Relaxed structures from a DFT study of one He atom in hydrogenated amorphous carbon (a-C:H) with 36% H (modelled as C96H54)

They can include metastable forms, forms that only their symmetry keeps from distorting, and reference structures, such as a clean host or a free molecule. Many lattices were held, and may come from another functional. Learned potentials proposed many of the starting structures, and made any amorphous part.

A cell of the film with one added He (96 C, 54 H and 1 He atoms), relaxed in r2SCAN+rVV10:
151
Lattice="10.2548 -0.0977 -0.2893 -0.0942 10.4037 0.2877 -0.2813 0.2827 10.4784" pbc="T T T"
C 7.51 5.342 -0.03
C 7.935 1.734 0.387
C 5.545 1.968 0.393
C 8.148 3.052 0.375
H 2.398 8.95 0.443
C 4.832 5.099 0.503
H 1.787 6.607 0.509
C 6.39 10.151 0.552
H 4.327 9.36 0.662
H 10.129 0.44 0.8
C 3.098 1.219 0.797
H 0.847 4.404 0.891
C 4.541 0.998 1.099
H 4.498 5.952 1.094
C 5.028 9.96 1.246
H 7.378 7.694 1.337
H 8.119 9.329 1.326
C 7.731 5.126 1.448
C 0.509 3.632 1.577
C 4.847 4.009 1.585
C 8.248 0.938 1.653
C 2.496 2.027 1.672
C 8.182 3.714 1.718
H 4.974 7.29 1.697
C 7.409 10.062 1.67
C 9.74 0.511 1.828
C 1.139 2.475 1.821
C 5.723 2.769 1.769
H 9.505 8.798 1.818
H 1.335 8.701 2.022
C 9.638 3.747 2.285
C 3.747 3.922 2.349
C 7.081 7.401 2.349
H 2.976 4.691 2.391
C 4.744 1.739 2.456
C 7.415 5.929 2.476
C 5.545 7.685 2.542
C 7.057 2.959 2.594
C 5.341 9.225 2.599
C 9.835 9.437 2.642
H 9.774 4.734 2.734
H 3.021 7.613 2.673
C 0.378 1.647 2.823
C 3.448 2.518 2.8
H 1.654 10.139 2.902
C 7.676 1.602 2.989
C 1.079 9.206 2.958
C 6.757 9.664 2.959
C 9.973 2.652 3.32
C 7.567 8.449 3.439
H 3.425 9.9 3.414
H 1.056 1.12 3.494
C 6.699 0.506 3.634
C 5.118 0.828 3.621
C 2.83 7.747 3.739
C 4.466 9.817 3.706
C 7.151 5.301 3.831
C 5.159 6.931 3.79
C 9.015 8.831 3.819
H 1.29 4.165 3.879
H 9.524 7.863 3.94
C 8.758 2.08 3.991
C 6.918 3.736 3.965
C 1.722 8.437 4.061
C 3.099 2.254 4.267
C 5.821 5.862 4.252
H 7.154 8.032 4.356
H 9.129 1.22 4.529
C 0.835 3.431 4.55
C 4.05 7.488 4.615
C 8.362 5.496 4.732
C 5.65 3.654 4.79
H 8.834 6.468 4.842
C 4.282 1.47 4.891
C 8.089 3.139 4.874
C 2.013 2.57 5.023
C 4.622 8.963 4.976
C 8.961 4.354 5.089
C 5.139 4.882 5.064
C 9.184 9.485 5.247
C 6.818 10.233 5.257
C 5.331 2.403 5.479
C 1.325 8.571 5.498
C 5.996 9.2 5.549
C 0.158 4.264 5.693
H 0.944 7.555 5.716
C 3.627 0.452 5.8
H 0.664 5.233 5.779
C 3.681 6.646 5.833
C 4.096 5.362 5.927
C 0.158 9.386 6.063
C 8.05 10.193 6.134
C 3.858 9.421 6.193
H 9.607 1.408 6.254
C 6.276 1.979 6.325
C 7.693 2.472 6.3
C 8.581 1.173 6.523
C 1.947 2.042 6.466
C 2.516 8.72 6.518
C 2.556 0.688 6.555
H 0.288 3.762 6.653
H 3.731 4.723 6.733
H 0.925 2.034 6.836
H 6.107 1.097 6.924
C 6.164 8.665 6.933
C 2.858 7.279 6.957
H 6.188 7.564 6.979
H 2.486 2.748 7.124
H 1.932 6.707 7.103
H 8.759 7.579 7.171
C 7.518 9.316 7.368
C 8.044 3.356 7.49
C 4.812 9.264 7.484
C 0.504 9.559 7.471
H 8.608 1.02 7.606
H 9.114 3.5 7.645
C 1.987 9.775 7.551
H 5.049 10.283 7.8
C 8.612 8.388 7.908
H 4.56 6.676 8.108
H 7.282 10.031 8.166
C 3.646 7.231 8.302
H 6.164 3.678 8.363
C 7.242 3.826 8.451
C -0.283 9.12 8.47
C 4.01 8.664 8.634
H 8.25 7.915 8.829
C 2.7 9.495 8.892
H 6.348 1.537 9.123
H 3.626 4.567 9.142
H 5.609 5.526 9.106
He 0.938 3.007 9.183
H 3.019 10.461 9.3
H 8.866 4.579 9.545
C 2.92 6.594 9.459
H 4.609 8.671 9.551
C 7.803 4.351 9.751
C 0.289 9.165 9.86
C 3.343 5.231 9.971
C 1.8 8.808 9.955
H 4.811 2.912 10.124
C 5.751 5.881 10.129
H 7.78 6.496 10.077
H 5.624 6.969 10.07
C 2.028 7.332 10.133
C 6.403 1.444 10.21
H 6.303 9.663 10.274
H 0.142 10.177 10.27
H 2.318 1.126 10.387
H 2.512 4.761 10.501
H -0.266 8.487 10.523

A cell of the film with one added He (96 C, 54 H and 1 He atoms), relaxed in r2SCAN+rVV10:
151
Lattice="10.2548 -0.0977 -0.2893 -0.0942 10.4037 0.2877 -0.2813 0.2827 10.4784" pbc="T T T"
C 7.51 5.342 -0.03
C 7.934 1.733 0.387
C 5.544 1.968 0.393
C 8.143 3.05 0.377
H 2.394 8.96 0.443
C 4.833 5.099 0.504
H 1.798 6.611 0.516
C 6.388 10.151 0.551
H 4.326 9.359 0.662
H 10.128 0.439 0.799
C 3.097 1.222 0.795
H 0.849 4.405 0.889
C 4.54 0.999 1.097
H 4.498 5.951 1.095
C 5.027 9.96 1.245
H 7.377 7.693 1.336
H 8.117 9.328 1.325
C 7.731 5.126 1.448
C 0.507 3.632 1.572
C 4.846 4.008 1.585
C 8.247 0.937 1.653
C 2.495 2.028 1.67
C 8.18 3.713 1.717
H 4.972 7.29 1.697
C 7.408 10.061 1.669
C 9.738 0.509 1.826
C 1.137 2.475 1.817
C 5.721 2.768 1.769
H 9.504 8.797 1.817
H 1.333 8.699 2.022
C 9.637 3.746 2.282
C 3.746 3.922 2.349
C 7.079 7.401 2.349
H 2.976 4.691 2.39
C 4.742 1.738 2.456
C 7.414 5.928 2.476
C 5.544 7.685 2.542
C 7.056 2.958 2.594
C 5.34 9.225 2.599
C 9.834 9.436 2.641
H 9.774 4.734 2.73
H 3.021 7.613 2.673
C 0.377 1.647 2.82
C 3.446 2.518 2.8
H 1.654 10.137 2.902
C 7.675 1.601 2.988
C 1.077 9.204 2.958
C 6.756 9.664 2.959
C 9.972 2.652 3.318
C 7.566 8.448 3.438
H 3.423 9.9 3.413
H 1.057 1.12 3.49
C 6.698 0.506 3.633
C 5.116 0.828 3.621
C 2.829 7.746 3.74
C 4.465 9.817 3.706
C 7.15 5.301 3.831
C 5.158 6.931 3.79
C 9.014 8.831 3.818
H 1.29 4.163 3.876
H 9.523 7.862 3.939
C 8.757 2.08 3.989
C 6.918 3.735 3.965
C 1.721 8.436 4.061
C 3.098 2.255 4.268
C 5.821 5.862 4.252
H 7.153 8.032 4.355
H 9.129 1.219 4.527
C 0.834 3.43 4.548
C 4.05 7.488 4.615
C 8.362 5.497 4.732
C 5.65 3.654 4.791
H 8.833 6.468 4.841
C 4.282 1.471 4.891
C 8.09 3.139 4.874
C 2.012 2.57 5.024
C 4.621 8.964 4.975
C 8.961 4.355 5.088
C 5.139 4.883 5.064
C 9.183 9.484 5.246
C 6.817 10.234 5.256
C 5.331 2.403 5.479
C 1.325 8.57 5.498
C 5.995 9.201 5.548
C 0.158 4.265 5.689
H 0.944 7.554 5.718
C 3.625 0.453 5.8
H 0.665 5.234 5.772
C 3.682 6.647 5.834
C 4.097 5.363 5.929
C 0.157 9.386 6.062
C 8.049 10.194 6.132
H 9.608 1.406 6.248
C 3.857 9.422 6.192
C 6.277 1.979 6.325
C 7.695 2.47 6.3
C 8.583 1.171 6.52
C 1.947 2.043 6.469
C 2.516 8.721 6.518
C 2.554 0.689 6.555
H 0.29 3.766 6.651
H 3.734 4.725 6.736
H 0.924 2.036 6.841
H 6.108 1.098 6.925
C 6.163 8.668 6.933
C 2.86 7.28 6.958
H 6.187 7.567 6.981
H 2.487 2.748 7.127
H 1.936 6.707 7.102
H 8.751 7.59 7.157
C 7.516 9.32 7.368
C 8.05 3.347 7.495
C 4.811 9.267 7.484
C 0.503 9.558 7.471
H 8.613 1.018 7.603
C 1.985 9.775 7.551
H 9.121 3.467 7.662
H 5.047 10.287 7.798
C 8.609 8.389 7.902
H 4.563 6.681 8.108
H 7.281 10.036 8.165
H 6.166 3.699 8.347
He -0.112 5.858 8.253
C 3.648 7.235 8.302
C 7.245 3.829 8.449
C -0.285 9.117 8.468
C 4.01 8.668 8.634
H 8.247 7.908 8.819
C 2.699 9.498 8.892
H 6.347 1.538 9.122
H 3.632 4.574 9.137
H 5.608 5.531 9.106
H 3.017 10.464 9.298
C 2.925 6.599 9.462
H 8.865 4.57 9.557
H 4.61 8.676 9.55
C 7.8 4.349 9.752
C 0.286 9.158 9.859
C 3.345 5.234 9.969
C 1.8 8.811 9.957
H 4.811 2.912 10.124
C 5.751 5.883 10.131
H 7.782 6.495 10.076
H 5.625 6.971 10.075
C 2.037 7.338 10.139
C 6.401 1.444 10.209
H 6.301 9.663 10.274
H 0.131 10.166 10.274
H 2.315 1.135 10.382
H 2.512 4.76 10.493
H -0.266 8.472 10.517

A cell of the film with one added He (96 C, 54 H and 1 He atoms), relaxed in r2SCAN+rVV10:
151
Lattice="10.2548 -0.0977 -0.2893 -0.0942 10.4037 0.2877 -0.2813 0.2827 10.4784" pbc="T T T"
C 7.51 5.349 -0.032
C 7.936 1.742 0.384
C 5.546 1.976 0.391
C 8.15 3.059 0.373
H 2.398 8.953 0.44
C 4.833 5.107 0.5
H 1.783 6.609 0.501
C 6.39 10.159 0.55
H 4.328 9.368 0.659
H 10.131 0.449 0.798
C 3.099 1.226 0.796
H 0.848 4.41 0.888
C 4.542 1.006 1.096
H 4.499 5.96 1.09
C 5.029 9.968 1.243
H 7.378 7.701 1.334
H 8.119 9.337 1.323
C 7.732 5.133 1.445
C 0.51 3.64 1.576
C 4.848 4.017 1.583
C 8.249 0.946 1.651
C 2.497 2.034 1.671
C 8.183 3.721 1.715
H 4.974 7.297 1.694
C 7.41 10.069 1.667
C 9.74 0.519 1.825
C 1.139 2.483 1.821
C 5.723 2.777 1.766
H 9.506 8.806 1.815
H 1.337 8.714 2.02
C 9.638 3.755 2.282
C 3.748 3.93 2.347
C 7.081 7.409 2.346
H 2.977 4.699 2.388
C 4.745 1.747 2.454
C 7.415 5.936 2.474
C 5.546 7.692 2.539
C 7.058 2.967 2.591
C 5.341 9.233 2.597
C 9.836 9.445 2.639
H 9.775 4.743 2.731
H 3.021 7.621 2.67
C 0.378 1.655 2.822
C 3.449 2.526 2.798
H 1.654 10.149 2.905
C 7.676 1.609 2.986
C 1.079 9.215 2.957
C 6.758 9.671 2.957
C 9.972 2.66 3.318
C 7.567 8.456 3.436
H 3.425 9.908 3.41
H 1.056 1.127 3.494
C 6.699 0.514 3.631
C 5.118 0.836 3.619
C 2.83 7.754 3.737
C 4.466 9.825 3.704
C 7.151 5.309 3.829
C 5.159 6.939 3.787
C 9.015 8.839 3.816
H 1.29 4.174 3.878
H 9.525 7.871 3.937
C 8.757 2.088 3.988
C 6.918 3.743 3.962
C 1.722 8.444 4.059
C 5.821 5.87 4.249
C 3.099 2.262 4.265
H 7.155 8.039 4.353
H 9.128 1.227 4.526
C 0.835 3.439 4.549
C 4.05 7.496 4.612
C 8.362 5.504 4.73
C 5.65 3.662 4.787
H 8.833 6.475 4.84
C 4.282 1.477 4.889
C 8.089 3.147 4.871
C 2.013 2.578 5.021
C 4.622 8.971 4.973
C 8.961 4.362 5.087
C 5.139 4.89 5.061
C 9.185 9.492 5.244
C 6.818 10.241 5.255
C 5.33 2.411 5.476
C 1.325 8.578 5.496
C 5.996 9.208 5.546
C 0.157 4.27 5.692
H 0.944 7.562 5.714
C 3.627 0.46 5.798
H 0.664 5.239 5.781
C 3.681 6.654 5.83
C 4.097 5.37 5.925
C 0.158 9.393 6.061
C 8.05 10.201 6.131
H 9.607 1.415 6.249
C 3.858 9.428 6.19
C 6.276 1.987 6.322
C 7.693 2.48 6.297
C 8.581 1.181 6.52
C 1.949 2.05 6.465
C 2.516 8.728 6.516
C 2.556 0.696 6.554
H 0.285 3.766 6.651
H 3.732 4.731 6.731
H 0.927 2.044 6.837
H 6.107 1.105 6.922
C 6.164 8.673 6.931
C 2.859 7.287 6.955
H 6.188 7.572 6.977
H 2.49 2.757 7.122
H 1.933 6.715 7.101
H 8.759 7.587 7.168
C 7.518 9.324 7.365
C 8.044 3.365 7.487
C 4.812 9.271 7.482
C 0.504 9.567 7.469
C 1.987 9.783 7.549
H 8.608 1.028 7.603
H 9.113 3.509 7.64
H 5.049 10.291 7.797
C 8.612 8.395 7.905
H 4.561 6.684 8.105
H 7.283 10.039 8.163
C 3.647 7.239 8.299
H 6.164 3.685 8.361
C 7.242 3.833 8.449
C -0.283 9.127 8.467
C 4.01 8.672 8.632
H 8.25 7.922 8.826
C 2.7 9.501 8.89
H 6.349 1.546 9.12
H 3.628 4.573 9.139
H 5.61 5.531 9.103
He 0.877 3.043 9.221
H 3.017 10.467 9.299
H 8.866 4.587 9.542
C 2.921 6.6 9.455
H 4.61 8.679 9.549
C 7.803 4.359 9.748
C 0.289 9.172 9.857
C 3.344 5.238 9.968
C 1.799 8.813 9.952
H 4.812 2.92 10.122
C 5.752 5.888 10.126
H 7.781 6.504 10.074
H 5.625 6.975 10.065
C 2.026 7.336 10.127
C 6.403 1.452 10.207
H 6.303 9.671 10.271
H 0.143 10.184 10.269
H 2.318 1.134 10.386
H 2.512 4.767 10.496
H -0.267 8.494 10.521

A cell of the film with one added He (96 C, 54 H and 1 He atoms), relaxed in r2SCAN+rVV10:
151
Lattice="10.2548 -0.0977 -0.2893 -0.0942 10.4037 0.2877 -0.2813 0.2827 10.4784" pbc="T T T"
C 7.51 5.342 -0.027
C 7.933 1.734 0.387
C 5.543 1.968 0.394
C 8.146 3.051 0.377
H 2.401 8.941 0.441
C 4.832 5.098 0.501
H 1.799 6.595 0.5
C 6.388 10.151 0.552
H 4.326 9.359 0.662
H 10.128 0.444 0.8
C 3.095 1.223 0.796
H 0.848 4.414 0.899
C 4.538 0.999 1.098
H 4.493 5.95 1.089
C 5.026 9.96 1.246
H 7.377 7.69 1.336
H 8.119 9.328 1.326
C 7.725 5.123 1.45
C 0.507 3.64 1.581
C 4.847 4.009 1.585
C 8.246 0.938 1.653
C 2.494 2.031 1.672
C 8.178 3.712 1.719
H 4.973 7.289 1.696
C 7.409 10.061 1.669
C 9.739 0.514 1.827
C 1.136 2.481 1.821
C 5.721 2.768 1.769
H 9.514 8.805 1.817
He 0.137 6.72 2.036
H 1.358 8.752 2.022
C 9.633 3.747 2.288
C 3.747 3.924 2.35
C 7.08 7.399 2.349
H 2.977 4.693 2.391
C 4.741 1.739 2.457
C 7.41 5.926 2.477
C 5.545 7.684 2.541
C 7.055 2.957 2.595
C 5.34 9.225 2.599
C 9.838 9.443 2.643
H 9.763 4.729 2.746
H 3.02 7.62 2.67
C 0.375 1.652 2.822
C 3.446 2.519 2.801
H 1.651 10.163 2.949
C 7.674 1.601 2.99
C 1.083 9.224 2.97
C 6.757 9.663 2.959
C 9.969 2.653 3.321
C 7.567 8.448 3.438
H 3.424 9.899 3.412
H 1.054 1.126 3.493
C 6.698 0.505 3.633
C 5.116 0.828 3.621
C 2.828 7.749 3.737
C 4.465 9.816 3.706
C 7.148 5.3 3.833
C 5.157 6.93 3.789
C 9.016 8.833 3.818
H 1.287 4.166 3.881
H 9.526 7.866 3.939
C 8.755 2.079 3.991
C 6.916 3.734 3.966
C 1.722 8.439 4.062
C 3.097 2.255 4.269
C 5.819 5.861 4.252
H 7.156 8.031 4.355
H 9.127 1.219 4.529
C 0.832 3.431 4.552
C 4.048 7.487 4.612
C 8.359 5.496 4.733
C 5.648 3.653 4.791
H 8.831 6.467 4.843
C 4.281 1.47 4.892
C 8.087 3.138 4.875
C 2.011 2.57 5.026
C 4.621 8.962 4.975
C 8.959 4.354 5.091
C 5.135 4.881 5.063
C 9.184 9.484 5.247
C 6.817 10.232 5.257
C 5.33 2.402 5.48
C 1.324 8.569 5.499
C 5.995 9.198 5.548
C 0.155 4.263 5.695
H 0.944 7.553 5.716
C 3.625 0.452 5.8
H 0.662 5.232 5.783
C 3.677 6.645 5.83
C 4.091 5.36 5.924
C 0.157 9.384 6.064
C 8.049 10.192 6.133
C 3.858 9.42 6.192
H 9.606 1.406 6.253
C 6.276 1.979 6.326
C 7.693 2.47 6.302
C 8.58 1.171 6.523
C 1.946 2.041 6.47
C 2.516 8.719 6.518
C 2.555 0.687 6.556
H 0.284 3.761 6.655
H 3.725 4.722 6.73
H 0.924 2.033 6.842
H 6.106 1.096 6.926
C 6.164 8.664 6.932
C 2.858 7.278 6.955
H 6.187 7.563 6.979
H 2.486 2.746 7.129
H 1.933 6.707 7.104
H 8.758 7.577 7.173
C 7.517 9.315 7.367
C 8.046 3.351 7.494
C 4.812 9.263 7.483
C 0.503 9.557 7.472
H 8.609 1.017 7.606
C 1.986 9.773 7.551
H 9.118 3.483 7.657
H 5.049 10.283 7.798
C 8.612 8.387 7.908
H 4.565 6.677 8.1
H 7.281 10.03 8.165
C 3.65 7.23 8.297
H 6.165 3.689 8.357
C 7.243 3.828 8.451
C -0.283 9.118 8.47
C 4.011 8.663 8.633
H 8.249 7.915 8.83
C 2.701 9.492 8.891
H 6.346 1.538 9.123
H 3.64 4.566 9.133
H 5.611 5.534 9.105
H 3.018 10.457 9.302
H 8.866 4.578 9.549
C 2.925 6.59 9.451
H 4.611 8.669 9.549
C 7.802 4.351 9.752
C 0.291 9.161 9.86
C 3.348 5.226 9.963
C 1.801 8.801 9.953
H 4.81 2.912 10.124
C 5.752 5.884 10.13
H 7.784 6.497 10.083
H 5.626 6.972 10.076
C 2.033 7.325 10.126
C 6.401 1.444 10.21
H 6.301 9.663 10.274
H 0.147 10.172 10.272
H 2.313 1.136 10.384
H 2.515 4.751 10.485
H -0.266 8.484 10.521

A cell of the film with one added He (96 C, 54 H and 1 He atoms), relaxed in r2SCAN+rVV10:
151
Lattice="10.2548 -0.0977 -0.2893 -0.0942 10.4037 0.2877 -0.2813 0.2827 10.4784" pbc="T T T"
C 7.499 5.349 -0.037
C 7.922 1.742 0.377
C 5.532 1.976 0.384
C 8.135 3.059 0.367
H 2.39 8.951 0.431
C 4.821 5.106 0.491
H 1.785 6.605 0.491
C 6.377 10.159 0.542
H 4.315 9.367 0.651
H 10.118 0.451 0.79
C 3.085 1.23 0.786
H 0.837 4.419 0.887
C 4.528 1.007 1.088
H 4.484 5.958 1.08
C 5.016 9.968 1.236
H 7.366 7.698 1.326
H 8.107 9.336 1.316
C 7.714 5.13 1.44
C 8.235 0.945 1.643
C 0.496 3.645 1.57
C 4.836 4.017 1.575
C 2.484 2.038 1.662
C 8.167 3.719 1.709
H 4.962 7.296 1.686
C 7.398 10.069 1.659
C 9.728 0.521 1.817
C 1.126 2.487 1.811
C 5.71 2.776 1.759
H 9.499 8.814 1.806
He 0.065 6.726 1.999
H 1.336 8.739 2.012
C 9.623 3.754 2.277
C 3.736 3.931 2.34
C 7.069 7.407 2.339
C 4.731 1.746 2.447
H 2.966 4.7 2.381
C 7.398 5.933 2.467
C 5.534 7.692 2.531
C 7.044 2.965 2.585
C 5.329 9.233 2.589
C 9.826 9.45 2.632
H 9.754 4.736 2.734
H 3.01 7.628 2.66
C 0.365 1.658 2.812
C 3.435 2.527 2.791
C 6.746 9.671 2.949
H 1.641 10.163 2.916
C 7.664 1.608 2.98
C 1.07 9.226 2.954
C 9.959 2.66 3.311
C 7.556 8.455 3.428
H 3.413 9.908 3.403
H 1.044 1.131 3.483
C 6.687 0.513 3.624
C 5.105 0.835 3.612
C 2.818 7.757 3.727
C 4.454 9.824 3.696
C 7.137 5.307 3.822
C 5.146 6.938 3.779
C 9.005 8.84 3.808
H 1.277 4.173 3.871
H 9.515 7.873 3.929
C 8.745 2.087 3.981
C 6.905 3.742 3.956
C 1.712 8.448 4.051
C 5.808 5.869 4.242
C 3.087 2.263 4.259
H 7.145 8.039 4.345
H 9.116 1.226 4.519
C 0.822 3.438 4.542
C 4.038 7.495 4.603
C 8.349 5.504 4.722
C 5.638 3.661 4.782
H 8.82 6.475 4.832
C 4.27 1.477 4.882
C 8.077 3.146 4.865
C 2.001 2.578 5.016
C 4.611 8.97 4.965
C 8.948 4.362 5.08
C 5.125 4.889 5.054
C 9.173 9.491 5.237
C 6.807 10.24 5.247
C 5.319 2.41 5.471
C 1.314 8.578 5.488
C 5.984 9.206 5.538
C 0.145 4.271 5.684
H 0.934 7.561 5.704
C 3.615 0.459 5.79
H 0.651 5.24 5.772
C 3.667 6.653 5.82
C 4.081 5.368 5.915
C 0.147 9.393 6.053
C 8.039 10.199 6.123
H 9.596 1.413 6.242
C 3.847 9.428 6.182
C 6.266 1.986 6.317
C 7.683 2.478 6.292
C 2.545 0.695 6.547
C 8.57 1.178 6.512
C 1.937 2.05 6.461
C 2.505 8.727 6.507
H 0.274 3.769 6.645
H 3.716 4.731 6.722
H 0.915 2.042 6.833
H 6.096 1.104 6.916
C 2.847 7.287 6.945
C 6.153 8.672 6.922
H 6.176 7.571 6.968
H 2.477 2.754 7.119
H 1.921 6.715 7.093
H 8.747 7.585 7.162
C 7.507 9.322 7.357
C 8.037 3.358 7.485
C 4.802 9.271 7.473
C 0.493 9.565 7.461
C 1.976 9.781 7.541
H 8.599 1.025 7.595
H 9.108 3.49 7.647
H 5.038 10.29 7.788
C 8.601 8.394 7.898
H 4.553 6.684 8.091
H 7.271 10.038 8.154
H 6.156 3.696 8.347
C 3.638 7.238 8.287
C 7.234 3.836 8.442
C -0.294 9.126 8.46
C 4 8.671 8.623
H 8.238 7.923 8.82
C 2.69 9.5 8.881
H 6.335 1.546 9.113
H 3.626 4.574 9.125
H 5.6 5.539 9.095
H 3.008 10.466 9.291
C 2.913 6.598 9.443
H 8.856 4.586 9.54
H 4.6 8.677 9.539
C 7.792 4.359 9.743
C 0.28 9.171 9.849
C 1.791 8.811 9.943
C 3.336 5.235 9.954
H 4.799 2.92 10.114
C 5.741 5.891 10.119
H 7.773 6.504 10.073
H 5.615 6.978 10.063
C 2.021 7.335 10.117
C 6.39 1.452 10.2
H 6.29 9.671 10.264
H 0.137 10.184 10.258
H 2.303 1.143 10.374
H 2.503 4.761 10.478
H -0.278 8.497 10.512

A cell of the film with one added He (96 C, 54 H and 1 He atoms), relaxed in r2SCAN+rVV10:
151
Lattice="10.2548 -0.0977 -0.2893 -0.0942 10.4037 0.2877 -0.2813 0.2827 10.4784" pbc="T T T"
C 7.521 5.352 -0.012
C 7.927 1.743 0.404
C 5.541 1.981 0.413
C 8.147 3.059 0.393
H 2.356 8.932 0.433
C 4.843 5.098 0.512
H 1.845 6.574 0.526
C 6.376 10.165 0.573
H 4.316 9.375 0.678
H 10.122 0.459 0.8
C 3.095 1.234 0.814
H 0.855 4.42 0.918
C 4.536 1.012 1.117
H 4.484 5.95 1.09
C 5.017 9.974 1.265
H 7.372 7.699 1.351
H 8.103 9.339 1.366
C 7.737 5.133 1.466
C 0.51 3.644 1.595
C 4.853 4.018 1.604
C 8.242 0.946 1.669
C 2.495 2.042 1.689
C 8.183 3.72 1.736
H 4.973 7.295 1.708
C 7.395 10.074 1.689
C 9.736 0.519 1.831
C 1.137 2.486 1.836
C 5.724 2.777 1.789
H 9.499 8.808 1.807
H 1.323 8.686 2.013
C 9.638 3.754 2.303
C 3.75 3.935 2.364
H 2.979 4.704 2.399
C 7.077 7.41 2.362
C 4.742 1.75 2.475
C 7.416 5.936 2.493
C 7.058 2.966 2.613
C 5.543 7.692 2.553
C 5.333 9.234 2.614
C 9.834 9.443 2.632
H 3.022 7.605 2.668
C 0.375 1.652 2.833
C 3.447 2.531 2.819
H 9.774 4.74 2.755
C 1.077 9.206 2.944
H 1.654 10.137 2.869
C 7.676 1.608 3.009
C 6.748 9.674 2.977
C 9.972 2.656 3.336
C 7.565 8.458 3.448
H 3.418 9.914 3.43
H 1.054 1.119 3.5
C 5.114 0.836 3.639
C 6.694 0.513 3.652
C 2.83 7.75 3.732
C 4.459 9.826 3.721
C 7.152 5.307 3.848
C 5.158 6.936 3.799
C 9.017 8.841 3.814
H 1.292 4.168 3.897
H 9.525 7.872 3.938
C 8.759 2.085 4.01
C 6.92 3.741 3.984
C 1.727 8.448 4.051
C 3.099 2.262 4.286
C 5.821 5.868 4.265
H 7.163 8.037 4.368
H 9.132 1.228 4.552
C 0.835 3.433 4.567
C 4.045 7.493 4.616
C 8.366 5.501 4.745
C 5.651 3.66 4.806
H 8.845 6.469 4.842
C 4.283 1.477 4.908
C 8.09 3.143 4.895
C 2.012 2.572 5.042
C 4.619 8.968 4.983
C 8.962 4.359 5.108
C 5.134 4.887 5.071
C 9.196 9.505 5.235
C 6.815 10.231 5.27
C 5.331 2.41 5.495
C 1.335 8.592 5.487
C 5.994 9.196 5.551
C 0.158 4.266 5.71
H 0.941 7.58 5.708
C 3.634 0.458 5.819
H 0.666 5.234 5.798
C 3.667 6.647 5.828
C 4.082 5.363 5.924
C 0.174 9.416 6.045
C 8.052 10.183 6.137
C 3.865 9.425 6.204
H 9.602 1.388 6.304
C 6.275 1.984 6.343
C 7.694 2.47 6.319
C 8.567 1.159 6.545
C 1.946 2.041 6.485
C 2.522 8.727 6.518
C 2.563 0.692 6.574
H 0.287 3.764 6.671
H 3.712 4.725 6.728
H 6.105 1.1 6.941
H 0.921 2.025 6.851
H 8.837 7.609 6.896
C 6.167 8.641 6.924
C 2.853 7.282 6.954
H 6.169 7.539 6.953
H 2.476 2.75 7.148
H 1.922 6.719 7.103
C 7.545 9.248 7.348
C 8.052 3.347 7.514
C 4.824 9.253 7.491
C 0.511 9.553 7.46
H 8.564 0.998 7.628
C 1.991 9.775 7.557
H 9.124 3.467 7.68
C 8.655 8.272 7.756
H 5.073 10.268 7.812
H 4.569 6.671 8.082
H 7.359 9.919 8.195
C 3.654 7.22 8.291
H 6.17 3.708 8.369
C -0.271 9.022 8.417
C 7.25 3.836 8.467
H 8.312 7.626 8.57
C 4.015 8.651 8.636
C 2.7 9.475 8.895
H 6.339 1.547 9.14
H 3.688 4.553 9.131
H 5.625 5.566 9.119
H 3.012 10.436 9.321
C 2.947 6.567 9.449
H 8.874 4.581 9.566
H 4.608 8.654 9.557
C 7.809 4.359 9.768
C 0.272 9.019 9.821
C 1.8 8.765 9.945
C 3.377 5.207 9.959
H 4.809 2.926 10.145
C 5.765 5.9 10.15
H 7.797 6.505 10.098
H 5.638 6.988 10.113
C 2.07 7.301 10.141
He 8.062 8.907 10.122
C 6.395 1.455 10.228
H 6.266 9.68 10.293
H 0.028 9.984 10.296
H 2.312 1.142 10.403
H -0.23 8.253 10.424
H 2.542 4.72 10.468
